Relaxed crystal structures

Si3N4 (Pnma), relaxed in r2SCAN:
{"group": "Pnma", "cell": {"a": 13.223, "b": 2.924, "c": 7.409}, "sites": [["Si", "4c", 0.135, 0.25, 0.5252], ["Si", "4c", 0.1655, 0.25, 0.9522], ["Si", "4c", 0.9674, 0.25, 0.78], ["N", "4c", 0.0988, 0.25, 0.7509], ["N", "4c", 0.2645, 0.25, 0.4818], ["N", "4c", 0.91, 0.25, 0.5707], ["N", "4c", 0.0719, 0.25, 0.1159]]}

Si5N7 (P-3), relaxed in r2SCAN:
{"group": "P-3", "cell": {"a": 7.641, "c": 14.493}, "sites": [["Si", "6g", 0.176, 0.7658, 0.0501], ["Si", "6g", 0.1753, 0.7694, 0.2497], ["Si", "6g", 0.1759, 0.7697, 0.4499], ["Si", "6g", 0.1758, 0.7695, 0.65], ["Si", "6g", 0.1747, 0.7672, 0.8502], ["N", "6g", 0.3413, 0.0292, 0.05], ["N", "6g", 0.3305, 0.0308, 0.25], ["N", "6g", 0.3304, 0.0312, 0.45], ["N", "6g", 0.3303, 0.0311, 0.6501], ["N", "6g", 0.3286, 0.03, 0.8504], ["N", "2d", "1/3", "2/3", 0.051], ["N", "2d", "1/3", "2/3", 0.2494], ["N", "2d", "1/3", "2/3", 0.4498], ["N", "2d", "1/3", "2/3", 0.65], ["N", "2d", "1/3", "2/3", 0.8494], ["N", "2c", 0, 0, 0.0378]]}

Si5N7 (P-6), relaxed in r2SCAN:
{"group": "P-6", "cell": {"a": 7.641, "c": 14.491}, "sites": [["Si", "3j", 0.1766, 0.7657, 0], ["Si", "6l", 0.1749, 0.7686, 0.1997], ["Si", "6l", 0.1759, 0.7696, 0.3999], ["Si", "6l", 0.825, 0.2339, 0.0998], ["Si", "6l", 0.8244, 0.2304, 0.2998], ["Si", "3k", 0.8241, 0.2303, 0.5], ["N", "3j", 0.3454, 0.0289, 0], ["N", "6l", 0.3288, 0.0304, 0.1998], ["N", "6l", 0.3302, 0.0311, 0.3999], ["N", "6l", 0.6663, 0.9705, 0.0996], ["N", "6l", 0.6693, 0.969, 0.2999], ["N", "3k", 0.6695, 0.9688, 0.5], ["N", "1c", "1/3", "2/3", 0], ["N", "2h", "1/3", "2/3", 0.1996], ["N", "2h", "1/3", "2/3", 0.3999], ["N", "2i", "2/3", "1/3", 0.1013], ["N", "2i", "2/3", "1/3", 0.2997], ["N", "1f", "2/3", "1/3", 0.5], ["N", "2g", 0, 0, 0.0379]]}

Si5N7 (P-1), relaxed in r2SCAN:
{"group": "P-1", "cell": {"a": 9.589, "b": 9.589, "c": 14.495, "alpha": 52.8, "beta": 52.8, "gamma": 87.22}, "sites": [["Si", "2i", 0.1793, 0.765, 0.072], ["Si", "2i", 0.175, 0.7699, 0.2714], ["Si", "2i", 0.1733, 0.7707, 0.4723], ["Si", "2i", 0.1745, 0.7703, 0.6723], ["Si", "2i", 0.1752, 0.7664, 0.8741], ["Si", "2i", 0.2352, 0.4143, 0.7899], ["Si", "2i", 0.2306, 0.4052, 0.995], ["Si", "2i", 0.231, 0.4043, 0.1958], ["Si", "2i", 0.2303, 0.4056, 0.3961], ["Si", "2i", 0.2316, 0.4068, 0.5955], ["Si", "2i", 0.5861, 0.8215, 0.2867], ["Si", "2i", 0.5966, 0.827, 0.4799], ["Si", "2i", 0.5943, 0.8241, 0.6823], ["Si", "2i", 0.5954, 0.8251, 0.8822], ["Si", "2i", 0.5913, 0.8243, 0.0845], ["N", "2i", 0.344, 0.029, 0.9003], ["N", "2i", 0.3292, 0.0313, 0.105], ["N", "2i", 0.3289, 0.0317, 0.3059], ["N", "2i", 0.3285, 0.0311, 0.5063], ["N", "2i", 0.3302, 0.0295, 0.7074], ["N", "2i", 0.971, 0.3153, 0.935], ["N", "2i", 0.969, 0.2979, 0.1425], ["N", "2i", 0.97, 0.2974, 0.343], ["N", "2i", 0.9692, 0.2978, 0.5437], ["N", "2i", 0.9686, 0.2993, 0.7441], ["N", "2i", 0.6865, 0.6576, 0.3117], ["N", "2i", 0.7022, 0.6712, 0.5], ["N", "2i", 0.7009, 0.67, 0.7013], ["N", "2i", 0.702, 0.6709, 0.9014], ["N", "2i", 0.699, 0.6686, 0.1043], ["N", "2i", 0.3362, 0.6643, 0.05], ["N", "2i", 0.3316, 0.6657, 0.251], ["N", "2i", 0.3282, 0.6655, 0.4527], ["N", "2i", 0.3361, 0.6722, 0.6466], ["N", "2i", 0.3343, 0.6658, 0.8494], ["N", "2i", 0.0002, 0.0003, 0.0376]]}

SiN2 (Pa-3), relaxed in r2SCAN:
{"group": "Pa-3", "cell": {"a": 4.44}, "sites": [["Si", "4a", 0, 0, 0], ["N", "8c", 0.4043, 0.4043, 0.4043]]}

SrN2 (I4/mmm), relaxed in r2SCAN:
{"group": "I4/mmm", "cell": {"a": 3.832, "c": 6.302}, "sites": [["Sr", "2a", 0, 0, 0], ["N", "4e", 0, 0, 0.4001]]}
